Relaxed structures from a DFT study of (1,5-cyclooctadiene)(ethylcyclopentadienyl)iridium adsorbed on bare Ir(111)

They can include metastable forms and reference structures, such as a clean host or a free molecule. Learned potentials proposed many of the starting structures, and made any amorphous part.

A slab (C15H21Ir101), relaxed in vdW-DF2 with the first 50 atoms held:
137
Lattice="14.0913 0 0 -7.0457 12.2034 0 0 0 32.2276" pbc="T T F"
Ir 0 1.627 5.198
Ir 2.818 1.627 5.198
Ir 5.637 1.627 5.198
Ir 8.455 1.627 5.198
Ir 11.273 1.627 5.198
Ir -1.409 4.068 5.198
Ir 1.409 4.068 5.198
Ir 4.227 4.068 5.198
Ir 7.045 4.068 5.198
Ir 9.864 4.068 5.198
Ir -2.818 6.509 5.198
Ir 0 6.509 5.198
Ir 2.818 6.509 5.198
Ir 5.637 6.509 5.198
Ir 8.455 6.509 5.198
Ir -4.227 8.949 5.198
Ir -1.409 8.949 5.198
Ir 1.409 8.949 5.198
Ir 4.227 8.949 5.198
Ir 7.045 8.949 5.198
Ir -5.637 11.39 5.198
Ir -2.818 11.39 5.198
Ir 0 11.39 5.198
Ir 2.818 11.39 5.198
Ir 5.637 11.39 5.198
Ir 1.409 0.814 7.499
Ir 4.227 0.814 7.499
Ir 7.045 0.814 7.499
Ir 9.864 0.814 7.499
Ir 12.682 0.814 7.499
Ir 0 3.254 7.499
Ir 2.818 3.254 7.499
Ir 5.637 3.254 7.499
Ir 8.455 3.254 7.499
Ir 11.273 3.254 7.499
Ir -1.409 5.695 7.499
Ir 1.409 5.695 7.499
Ir 4.227 5.695 7.499
Ir 7.045 5.695 7.499
Ir 9.864 5.695 7.499
Ir -2.818 8.136 7.499
Ir 0 8.136 7.499
Ir 2.818 8.136 7.499
Ir 5.637 8.136 7.499
Ir 8.455 8.136 7.499
Ir -4.227 10.577 7.499
Ir -1.409 10.577 7.499
Ir 1.409 10.577 7.499
Ir 4.227 10.577 7.499
Ir 7.045 10.577 7.499
Ir 2.814 0.003 9.758
Ir 5.632 0.002 9.756
Ir 8.451 0.004 9.757
Ir 11.269 0.001 9.757
Ir 14.088 0.002 9.758
Ir -1.411 2.444 9.755
Ir 1.406 2.444 9.757
Ir 4.223 2.443 9.757
Ir 7.042 2.443 9.758
Ir 9.861 2.444 9.755
Ir -2.821 4.885 9.756
Ir -0.003 4.884 9.758
Ir 2.814 4.884 9.757
Ir 5.632 4.884 9.757
Ir 8.451 4.884 9.757
Ir -1.413 7.324 9.758
Ir 1.405 7.324 9.757
Ir 4.224 7.324 9.757
Ir 7.042 7.325 9.758
Ir 9.86 7.325 9.758
Ir -2.822 9.765 9.757
Ir -0.004 9.764 9.756
Ir 2.815 9.764 9.757
Ir 5.633 9.765 9.759
Ir 8.451 9.765 9.758
Ir -0.001 1.628 12.027
Ir 2.817 1.627 12.026
Ir 5.635 1.627 12.024
Ir 8.455 1.633 12.023
Ir 11.279 1.63 12.016
Ir -1.41 4.068 12.026
Ir 1.409 4.068 12.026
Ir 4.227 4.07 12.026
Ir 7.046 4.072 12.026
Ir 9.864 4.072 12.024
Ir -2.818 6.509 12.026
Ir -0.001 6.509 12.026
Ir 2.818 6.509 12.026
Ir 5.636 6.509 12.026
Ir 8.454 6.509 12.026
Ir -4.228 8.95 12.026
Ir 1.407 8.948 12.026
Ir 4.228 8.949 12.027
Ir 7.045 8.95 12.027
Ir -1.409 8.95 12.027
Ir -5.637 11.391 12.027
Ir -2.821 11.389 12.026
Ir -0.005 11.387 12.023
Ir 2.816 11.386 12.023
Ir 5.638 11.391 12.028
H 8.703 1.587 14.684
H 2.305 11.475 14.704
H 5.735 1.535 14.766
H -0.654 11.203 15.221
H 4.917 11.812 15.213
H 10.174 3.325 15.253
C 9.453 1.301 15.427
C 2.781 12.12 15.448
H 5.442 3.906 15.471
H 11.426 2.174 15.651
C 5.49 1.759 15.812
H 4.395 1.693 15.874
C 10.386 2.442 15.862
C 4.124 11.593 15.945
H 7.014 3.308 16.024
H 4.051 10.503 16
C 5.933 3.198 16.143
C -0.57 11.563 16.238
C 6.081 0.678 16.684
Ir 8.418 0.283 17.066
H 12.187 0.834 17.238
H 5.674 3.474 17.168
C 4.502 12.156 17.345
C 10.203 2.797 17.366
H 0.117 9.742 17.372
C -0.172 10.78 17.378
H 9.454 3.59 17.453
H 11.136 3.206 17.779
H 5.095 11.412 17.881
C 6.317 0.723 18.091
C 10.311 0.307 18.19
C 9.721 1.615 18.207
C -0.219 11.647 18.52
H 6.155 1.577 18.73
H 9.226 1.91 19.13
H 3.151 11.919 19.093
H 0.015 11.372 19.536

A slab (Ir100), relaxed in rev-vdW-DF2 with the first 50 atoms held:
100
Lattice="13.6427 0 0 -6.8213 11.8149 0 0 0 31.2015" pbc="T T F"
Ir 0 1.575 5.032
Ir 2.729 1.575 5.032
Ir 5.457 1.575 5.032
Ir 8.186 1.575 5.032
Ir 10.914 1.575 5.032
Ir -1.364 3.938 5.032
Ir 1.364 3.938 5.032
Ir 4.092 3.938 5.032
Ir 6.821 3.938 5.032
Ir 9.55 3.938 5.032
Ir -2.729 6.302 5.032
Ir 0 6.302 5.032
Ir 2.729 6.302 5.032
Ir 5.457 6.302 5.032
Ir 8.186 6.302 5.032
Ir -4.092 8.664 5.032
Ir -1.364 8.664 5.032
Ir 1.364 8.664 5.032
Ir 4.092 8.664 5.032
Ir 6.821 8.664 5.032
Ir -5.457 11.027 5.032
Ir -2.729 11.027 5.032
Ir 0 11.027 5.032
Ir 2.729 11.027 5.032
Ir 5.457 11.027 5.032
Ir 1.364 0.788 7.26
Ir 4.092 0.788 7.26
Ir 6.821 0.788 7.26
Ir 9.55 0.788 7.26
Ir 12.278 0.788 7.26
Ir 0 3.15 7.26
Ir 2.729 3.15 7.26
Ir 5.457 3.15 7.26
Ir 8.186 3.15 7.26
Ir 10.914 3.15 7.26
Ir -1.364 5.514 7.26
Ir 1.364 5.514 7.26
Ir 4.092 5.514 7.26
Ir 6.821 5.514 7.26
Ir 9.55 5.514 7.26
Ir -2.729 7.877 7.26
Ir 0 7.877 7.26
Ir 2.729 7.877 7.26
Ir 5.457 7.877 7.26
Ir 8.186 7.877 7.26
Ir -4.092 10.24 7.26
Ir -1.364 10.24 7.26
Ir 1.364 10.24 7.26
Ir 4.092 10.24 7.26
Ir 6.821 10.24 7.26
Ir -0.001 0.001 9.454
Ir 2.728 0.001 9.454
Ir 5.456 0.001 9.454
Ir 8.185 0.001 9.454
Ir 10.913 0.001 9.454
Ir -1.365 2.364 9.454
Ir 1.363 2.364 9.454
Ir 4.092 2.364 9.454
Ir 6.82 2.364 9.454
Ir 9.549 2.364 9.454
Ir -2.729 4.727 9.454
Ir -0.001 4.727 9.454
Ir 2.727 4.727 9.454
Ir 5.456 4.727 9.454
Ir 8.185 4.727 9.454
Ir -4.094 7.09 9.454
Ir -1.365 7.09 9.454
Ir 1.363 7.09 9.454
Ir 4.092 7.09 9.454
Ir 6.82 7.09 9.454
Ir -5.458 9.453 9.454
Ir -2.729 9.453 9.454
Ir -0.001 9.453 9.454
Ir 2.727 9.453 9.454
Ir 5.456 9.453 9.454
Ir 0.002 1.575 11.643
Ir 2.73 1.575 11.642
Ir 5.459 1.575 11.642
Ir 8.187 1.575 11.642
Ir 10.916 1.575 11.643
Ir -1.362 3.938 11.642
Ir 1.366 3.938 11.642
Ir 4.095 3.938 11.642
Ir 6.823 3.938 11.642
Ir 9.552 3.938 11.642
Ir -2.727 6.301 11.642
Ir 0.002 6.301 11.642
Ir 2.73 6.301 11.642
Ir 5.459 6.301 11.642
Ir 8.187 6.301 11.642
Ir -4.091 8.664 11.642
Ir -1.362 8.664 11.642
Ir 1.366 8.664 11.642
Ir 4.095 8.664 11.642
Ir 6.823 8.664 11.642
Ir -5.455 11.027 11.642
Ir -2.727 11.027 11.642
Ir 0.002 11.027 11.642
Ir 2.73 11.027 11.642
Ir 5.459 11.027 11.642

A slab (Ir100), relaxed in vdW-DF2 with the first 50 atoms held:
100
Lattice="14.0913 0 0 -7.0457 12.2034 0 0 0 32.2276" pbc="T T F"
Ir 0 1.627 5.198
Ir 2.818 1.627 5.198
Ir 5.637 1.627 5.198
Ir 8.455 1.627 5.198
Ir 11.273 1.627 5.198
Ir -1.409 4.068 5.198
Ir 1.409 4.068 5.198
Ir 4.227 4.068 5.198
Ir 7.045 4.068 5.198
Ir 9.864 4.068 5.198
Ir -2.818 6.509 5.198
Ir 0 6.509 5.198
Ir 2.818 6.509 5.198
Ir 5.637 6.509 5.198
Ir 8.455 6.509 5.198
Ir -4.227 8.949 5.198
Ir -1.409 8.949 5.198
Ir 1.409 8.949 5.198
Ir 4.227 8.949 5.198
Ir 7.045 8.949 5.198
Ir -5.637 11.39 5.198
Ir -2.818 11.39 5.198
Ir 0 11.39 5.198
Ir 2.818 11.39 5.198
Ir 5.637 11.39 5.198
Ir 1.409 0.814 7.499
Ir 4.227 0.814 7.499
Ir 7.045 0.814 7.499
Ir 9.864 0.814 7.499
Ir 12.682 0.814 7.499
Ir 0 3.254 7.499
Ir 2.818 3.254 7.499
Ir 5.637 3.254 7.499
Ir 8.455 3.254 7.499
Ir 11.273 3.254 7.499
Ir -1.409 5.695 7.499
Ir 1.409 5.695 7.499
Ir 4.227 5.695 7.499
Ir 7.045 5.695 7.499
Ir 9.864 5.695 7.499
Ir -2.818 8.136 7.499
Ir 0 8.136 7.499
Ir 2.818 8.136 7.499
Ir 5.637 8.136 7.499
Ir 8.455 8.136 7.499
Ir -4.227 10.577 7.499
Ir -1.409 10.577 7.499
Ir 1.409 10.577 7.499
Ir 4.227 10.577 7.499
Ir 7.045 10.577 7.499
Ir -0.001 0.001 9.757
Ir 2.817 0.001 9.756
Ir 5.636 0.001 9.757
Ir 8.454 0.001 9.757
Ir 11.272 0.001 9.757
Ir -1.41 2.442 9.757
Ir 1.408 2.442 9.757
Ir 4.226 2.442 9.757
Ir 7.045 2.442 9.757
Ir 9.863 2.442 9.757
Ir -2.819 4.883 9.756
Ir -0.001 4.883 9.757
Ir 2.817 4.883 9.756
Ir 5.636 4.883 9.756
Ir 8.454 4.883 9.756
Ir -4.228 7.323 9.756
Ir -1.41 7.323 9.756
Ir 1.408 7.323 9.756
Ir 4.226 7.323 9.756
Ir 7.045 7.323 9.756
Ir -5.638 9.764 9.756
Ir -2.819 9.764 9.756
Ir -0.001 9.764 9.756
Ir 2.817 9.764 9.756
Ir 5.636 9.764 9.756
Ir 0.002 1.627 12.025
Ir 2.82 1.627 12.025
Ir 5.638 1.627 12.024
Ir 8.457 1.627 12.025
Ir 11.275 1.627 12.025
Ir -1.407 4.067 12.024
Ir 1.411 4.067 12.024
Ir 4.229 4.067 12.024
Ir 7.048 4.067 12.024
Ir 9.866 4.067 12.024
Ir -2.817 6.508 12.024
Ir 0.002 6.508 12.024
Ir 2.82 6.508 12.024
Ir 5.638 6.508 12.024
Ir 8.457 6.508 12.024
Ir -4.226 8.949 12.024
Ir -1.407 8.949 12.024
Ir 1.411 8.949 12.024
Ir 4.229 8.949 12.024
Ir 7.048 8.949 12.024
Ir -5.635 11.389 12.024
Ir -2.817 11.389 12.024
Ir 0.002 11.389 12.024
Ir 2.82 11.389 12.024
Ir 5.638 11.389 12.024
